Relaxed surfaces of VMnSb2Sn2 (F222)

Miller indices refer to the conventional cell with roughly a = 9.4 Å, b = 9.4 Å, c = 5.6 Å. A slab's termination, or an adsorbate's site, needn't be the most stable one. Unless it was free, the lattice is the bulk crystal's, which may come from another functional.

A (010) slab (2 Mn, 4 Sb, 4 Sn and 2 V atoms, net moment 3.9 μB), relaxed in RPBE with the first 6 atoms held:
12
Lattice="5.6186 0 0 2.8093 4.8527 0 0 0 22.35" pbc="T T F"
Sb 1.374 0.89 6.105
Sb 7.053 3.962 6.105
Sn 4.214 2.426 7.574
Mn 0 0 8.355
V 2.809 0 8.355
Sn 1.405 2.426 9.17
Sb 4.237 0.928 10.628
Sb 4.191 3.924 10.628
Sn 1.405 2.426 12.666
V 0 0 12.887
Mn 2.809 0 12.893
Sn 4.214 2.426 14.034

A (010) slab with H added as an adsorbate (1 H, 2 Mn, 4 Sb, 4 Sn and 2 V atoms, net moment 4.4 μB), relaxed in RPBE with the first 6 atoms held:
13
Lattice="2.8093 4.8527 0 -2.8093 4.8527 0 0 0 22.35" pbc="T T F"
Sb 1.435 3.962 6.105
Sb -1.435 5.743 6.105
Sn -1.405 2.426 7.574
Mn 0 0 8.355
V 0 4.853 8.355
Sn 1.405 2.426 9.17
Sb 1.428 5.77 10.637
Sb -1.421 3.936 10.671
Sn -1.393 7.189 12.472
Mn 0.082 4.828 12.941
V 2.731 4.837 12.92
Sn -1.406 2.518 13.94
H 1.405 4.489 14.071
